Relaxed crystal structures

Ba2AuH4 (I4/mmm), relaxed in r2SCAN:
{"group": "I4/mmm", "cell": {"a": 4.215, "c": 14.844}, "sites": [["Ba", "4e", 0, 0, 0.3563], ["Au", "2a", 0, 0, 0], ["H", "4d", 0, 0.5, 0.25], ["H", "4e", 0, 0, 0.111]]}

Ba2AuH2 (I4/mmm), relaxed in r2SCAN:
{"group": "I4/mmm", "cell": {"a": 4.187, "c": 14.268}, "sites": [["Ba", "4e", 0, 0, 0.3588], ["Au", "2a", 0, 0, 0], ["H", "4d", 0, 0.5, 0.25]]}

BaAuH (Cmcm), relaxed in r2SCAN:
{"group": "Cmcm", "cell": {"a": 4.389, "b": 13.432, "c": 4.8}, "sites": [["Ba", "4c", 0, 0.1512, 0.25], ["Au", "4c", 0, 0.4439, 0.25], ["H", "4c", 0, 0.7586, 0.25]]}

BaAu2H (P-6m2), relaxed in r2SCAN:
{"group": "P-6m2", "cell": {"a": 4.888, "c": 8.573}, "sites": [["Ba", "2g", 0, 0, 0.2552], ["Au", "1c", "1/3", "2/3", 0], ["Au", "1e", "2/3", "1/3", 0], ["Au", "1d", "1/3", "2/3", 0.5], ["Au", "1f", "2/3", "1/3", 0.5], ["H", "2h", "1/3", "2/3", 0.195]]}

BaAuH (R-3m), relaxed in r2SCAN:
{"group": "R-3m", "cell": {"a": 4.68, "c": 24.437}, "sites": [["Ba", "6c", 0, 0, 0.0925], ["Au", "6c", 0, 0, 0.3453], ["H", "6c", 0, 0, 0.2023]]}

BaAu2H (Imm2), relaxed in r2SCAN:
{"group": "Imm2", "cell": {"a": 4.914, "b": 8.535, "c": 8.455}, "sites": [["Ba", "4d", 0, 0.2495, 0], ["Au", "2a", 0, 0, 0.3359], ["Au", "2a", 0, 0, 0.6752], ["Au", "2b", 0, 0.5, 0.3282], ["Au", "2b", 0, 0.5, 0.6582], ["H", "4d", 0, 0.195, 0.3356]]}

BaAu2H2 (P-6m2), relaxed in r2SCAN:
{"group": "P-6m2", "cell": {"a": 4.807, "c": 4.869}, "sites": [["Ba", "1a", 0, 0, 0], ["Au", "1d", "1/3", "2/3", 0.5], ["Au", "1f", "2/3", "1/3", 0.5], ["H", "2h", "1/3", "2/3", 0.1623]]}

BaAu2H4 (P6/mmm), relaxed in r2SCAN:
{"group": "P6/mmm", "cell": {"a": 4.863, "c": 5.188}, "sites": [["Ba", "1a", 0, 0, 0], ["Au", "2d", "1/3", "2/3", 0.5], ["H", "4h", "1/3", "2/3", 0.1835]]}

BaAu2H4 (P-3m1), relaxed in r2SCAN:
{"group": "P-3m1", "cell": {"a": 4.844, "c": 5.232}, "sites": [["Ba", "1a", 0, 0, 0], ["Au", "2d", "1/3", "2/3", 0.5475], ["H", "2d", "1/3", "2/3", 0.2367], ["H", "2d", "1/3", "2/3", 0.8659]]}

BaAu2H2 (R3m), relaxed in PBEsol:
{"group": "R3m", "cell": {"a": 4.878, "c": 14.141}, "sites": [["Ba", "3a", 0, 0, 0], ["Au", "3a", 0, 0, 0.2197], ["Au", "3a", 0, 0, 0.5166], ["H", "3a", 0, 0, 0.3984], ["H", "3a", 0, 0, 0.635]]}

Ba2Au4H (P-6m2), relaxed in r2SCAN:
{"group": "P-6m2", "cell": {"a": 4.782, "c": 8.783}, "sites": [["Ba", "1a", 0, 0, 0], ["Ba", "1b", 0, 0, 0.5], ["Au", "2h", "1/3", "2/3", 0.2318], ["Au", "2i", "2/3", "1/3", 0.2641], ["H", "1c", "1/3", "2/3", 0]]}
